Relaxed structures: Pm-3m KMgF3(100) on Pm-3m ScF3(100)

2 cells of KMgF3(100) on 2 of ScF3(100), with [01-1] along [011]; the film is strained by +2.1% and +2.1% in the plane and −0.9% along its normal. The learned potential PET-MAD placed the film on the substrate, for up to three pairs of terminations. DFT then relaxed up to 6 Å on each side of the interface, with the rest of the substrate held and the rest of the film rigid, and the same atoms of each slab alone.

The interface (60 F, 10 K, 10 Mg and 10 Sc atoms), relaxed in r2SCAN+rVV10:
90
Lattice="4.0316 4.0316 0 -4.0316 4.0316 0 0 0 53.76" pbc="T T F"
F 0.011 0.033 7.024
F 1.966 4.043 8.937
Sc 4.031 4.031 8.854
F -0.019 5.997 8.93
F 0.006 2.064 8.956
F -1.969 4.018 8.957
Sc -0.001 4.03 9.154
F 4.026 4.034 11.049
F 0.004 4.041 11.077
Sc 0 0 13.07
F 0 2.016 13.07
F -2.016 4.032 13.07
Sc 0 4.032 13.07
F 2.016 4.032 13.07
F 0 6.047 13.07
F 0 0 15.086
F 0 4.032 15.086
Sc 0 0 17.101
F 0 2.016 17.101
F -2.016 4.032 17.101
Sc 0 4.032 17.101
F 2.016 4.032 17.101
F 0 6.047 17.101
F 0 0 19.117
F 0 4.032 19.117
Sc 0 0 21.133
F 0 2.016 21.133
F -2.016 4.032 21.133
Sc 0 4.032 21.133
F 2.016 4.032 21.133
F 0 6.047 21.133
F 0.011 4.165 23.147
F -0.027 7.927 23.148
F 0.004 2.055 24.844
Sc -0.002 0.094 25.078
Sc -0.003 4.097 25.223
F -2.054 4.161 25.161
F 2.049 4.152 25.242
F 0.001 6.165 25.412
F -0.09 3.527 27.005
F -0.152 1.113 28.717
F -2.2 3.181 28.953
Mg -0.153 3.197 28.963
F 1.892 3.183 28.999
F -0.157 5.245 29.087
Mg -0.156 7.217 29.121
F -0.167 3.109 30.932
K -2.168 5.212 30.916
K 1.855 5.212 30.916
F -0.144 7.327 31.015
F -2.17 3.203 32.935
Mg -0.158 3.194 32.92
F 1.856 3.203 32.925
F -0.157 5.216 32.895
F -0.157 1.19 32.967
Mg -0.156 7.243 32.954
F -0.157 3.204 34.898
K -2.173 5.22 34.898
K 1.859 5.22 34.898
F -0.157 7.236 34.898
F -0.157 1.188 36.856
F -2.173 3.204 36.856
Mg -0.157 3.204 36.856
F 1.859 3.204 36.856
F -0.157 5.22 36.856
Mg -0.157 7.236 36.856
F -0.157 3.204 38.813
K -2.173 5.22 38.813
K 1.859 5.22 38.813
F -0.157 7.236 38.813
F -0.157 1.188 40.77
F -2.173 3.204 40.77
Mg -0.157 3.204 40.77
F 1.859 3.204 40.77
F -0.157 5.22 40.77
Mg -0.157 7.236 40.77
F -0.158 3.205 42.736
K -2.176 5.216 42.718
K 1.856 5.216 42.718
F -0.158 7.236 42.736
F -0.157 1.189 44.69
F -2.173 3.204 44.689
Mg -0.16 3.204 44.708
F 1.858 3.204 44.689
F -0.157 5.221 44.69
Mg -0.159 7.236 44.708
K -2.173 5.219 46.564
K 1.859 5.219 46.564
F -0.16 3.206 46.664
F -0.16 7.237 46.664

The strained slab of Pm-3m KMgF3(100) alone (30 F, 10 K and 10 Mg atoms), relaxed in r2SCAN+rVV10:
50
Lattice="4.0316 4.0316 0 -4.0316 4.0316 0 0 0 30.72" pbc="T T F"
F -0.169 1.214 6.503
F -2.182 3.23 6.504
F 1.849 3.23 6.504
F -0.169 5.246 6.503
Mg -0.166 3.23 6.608
Mg -0.166 7.262 6.608
F -0.166 3.23 8.53
K -2.18 5.245 8.468
K 1.851 5.245 8.468
F -0.166 7.261 8.53
F -0.165 1.214 10.485
F -2.18 3.229 10.483
Mg -0.164 3.23 10.492
F 1.851 3.229 10.483
F -0.165 5.245 10.485
Mg -0.164 7.262 10.492
F -0.163 3.229 12.451
K -2.179 5.245 12.451
K 1.853 5.245 12.451
F -0.163 7.261 12.451
F -0.163 1.214 14.409
F -2.179 3.229 14.409
Mg -0.163 3.229 14.409
F 1.853 3.229 14.409
F -0.163 5.245 14.409
Mg -0.163 7.261 14.409
F -0.163 3.229 16.366
K -2.179 5.245 16.366
K 1.853 5.245 16.366
F -0.163 7.261 16.366
F -0.163 1.214 18.323
F -2.179 3.229 18.323
Mg -0.163 3.229 18.323
F 1.853 3.229 18.323
F -0.163 5.245 18.323
Mg -0.163 7.261 18.323
F -0.164 3.23 20.289
K -2.182 5.242 20.271
K 1.85 5.242 20.271
F -0.164 7.261 20.289
F -0.163 1.214 22.242
F -2.18 3.229 22.242
F 1.852 3.229 22.242
F -0.163 5.246 22.242
Mg -0.166 3.229 22.261
Mg -0.166 7.261 22.261
K -2.179 5.244 24.117
K 1.853 5.244 24.117
F -0.166 3.231 24.217
F -0.166 7.262 24.217

The interface (60 F, 10 K, 10 Mg and 10 Sc atoms), relaxed in r2SCAN+rVV10:
90
Lattice="4.0316 4.0316 0 -4.0316 4.0316 0 0 0 53.76" pbc="T T F"
F 0.011 0.033 6.584
Sc 4.031 4.031 8.414
F 0.006 2.064 8.516
F -1.969 4.018 8.516
F 1.966 4.043 8.497
F -0.019 5.997 8.49
Sc -0.001 4.03 8.714
F 0.004 4.041 10.637
F 4.026 4.034 10.609
Sc 0 0 12.63
F 0 2.016 12.63
F -2.016 4.032 12.63
Sc 0 4.032 12.63
F 2.016 4.032 12.63
F 0 6.047 12.63
F 0 0 14.645
F 0 4.032 14.645
Sc 0 0 16.661
F 0 2.016 16.661
F -2.016 4.032 16.661
Sc 0 4.032 16.661
F 2.016 4.032 16.661
F 0 6.047 16.661
F 0 0 18.677
F 0 4.032 18.677
Sc 0 0 20.693
F 0 2.016 20.693
F -2.016 4.032 20.693
Sc 0 4.032 20.693
F 2.016 4.032 20.693
F 0 6.047 20.693
F 0.001 4.033 22.72
F 0 8.06 22.694
Sc -4.03 4.032 24.619
F 0.012 1.972 24.785
F -2.058 4.027 24.789
F 2.062 4.038 24.79
F -0.008 6.092 24.793
Sc 0.002 4.032 24.867
F 0.002 4.025 26.712
K 0.022 3.999 29.443
F -1.993 6.015 29.39
F 2.041 6.013 29.389
K 0.024 8.029 29.56
Mg -1.992 6.014 31.345
Mg 2.04 6.014 31.345
F 0.024 1.98 31.377
F -1.995 3.998 31.376
F 2.042 3.998 31.377
F 0.024 6.017 31.376
K 0.024 3.998 33.334
F -1.992 6.014 33.325
F 2.039 6.014 33.325
K 0.024 8.029 33.347
F 0.024 1.982 35.29
F -1.992 3.998 35.29
F 2.039 3.998 35.29
Mg -1.992 6.013 35.29
F 0.024 6.013 35.29
Mg 2.039 6.013 35.29
K 0.024 3.998 37.247
F -1.992 6.013 37.247
F 2.039 6.013 37.247
K 0.024 8.029 37.247
F 0.024 1.982 39.205
F -1.992 3.998 39.205
F 2.039 3.998 39.205
Mg -1.992 6.013 39.205
F 0.024 6.013 39.205
Mg 2.039 6.013 39.205
K 0.024 3.998 41.162
F -1.992 6.013 41.162
F 2.039 6.013 41.162
K 0.024 8.029 41.162
F 0.023 1.981 43.131
F -1.997 3.998 43.129
F 2.035 3.998 43.129
Mg -1.991 6.016 43.121
F 0.023 6.012 43.131
Mg 2.041 6.016 43.121
K 0.02 3.997 45.14
F -1.994 6.014 45.082
F 2.037 6.014 45.082
K 0.02 8.028 45.14
Mg -1.996 6.014 47.006
Mg 2.036 6.014 47.006
F 0.019 1.981 47.107
F -1.998 3.998 47.111
F 2.033 3.998 47.111
F 0.019 6.012 47.107

The strained slab of Pm-3m KMgF3(100) alone (30 F, 10 K and 10 Mg atoms), relaxed in r2SCAN+rVV10:
50
Lattice="4.0316 4.0316 0 -4.0316 4.0316 0 0 0 30.72" pbc="T T F"
F -1.987 6.014 6.504
F 2.044 6.014 6.504
K 0.029 3.997 6.604
K 0.029 8.028 6.604
F 0.029 1.982 8.482
F -1.987 3.998 8.482
F 2.045 3.998 8.482
Mg -1.987 6.014 8.454
F 0.029 6.013 8.482
Mg 2.045 6.014 8.454
K 0.03 3.997 10.448
F -1.986 6.014 10.432
F 2.045 6.014 10.432
K 0.03 8.029 10.448
F 0.03 1.982 12.397
F -1.985 3.998 12.397
F 2.046 3.998 12.397
Mg -1.986 6.014 12.397
F 0.03 6.014 12.397
Mg 2.046 6.014 12.397
K 0.03 3.998 14.354
F -1.986 6.014 14.354
F 2.046 6.014 14.354
K 0.03 8.03 14.354
F 0.03 1.982 16.312
F -1.985 3.998 16.312
F 2.046 3.998 16.312
Mg -1.986 6.014 16.312
F 0.03 6.014 16.312
Mg 2.046 6.014 16.312
K 0.03 3.998 18.269
F -1.986 6.014 18.269
F 2.046 6.014 18.269
K 0.03 8.03 18.269
Mg -1.984 1.985 20.228
F 0.029 1.981 20.238
F -1.99 3.999 20.236
F 2.042 3.999 20.236
Mg -1.984 6.016 20.228
F 0.029 6.013 20.238
K 0.027 3.997 22.247
F -1.987 6.014 22.189
F 2.044 6.014 22.189
K 0.027 8.029 22.247
Mg -1.989 6.014 24.113
Mg 2.042 6.014 24.113
F 0.025 1.981 24.214
F -1.992 3.999 24.218
F 2.04 3.999 24.218
F 0.025 6.013 24.214
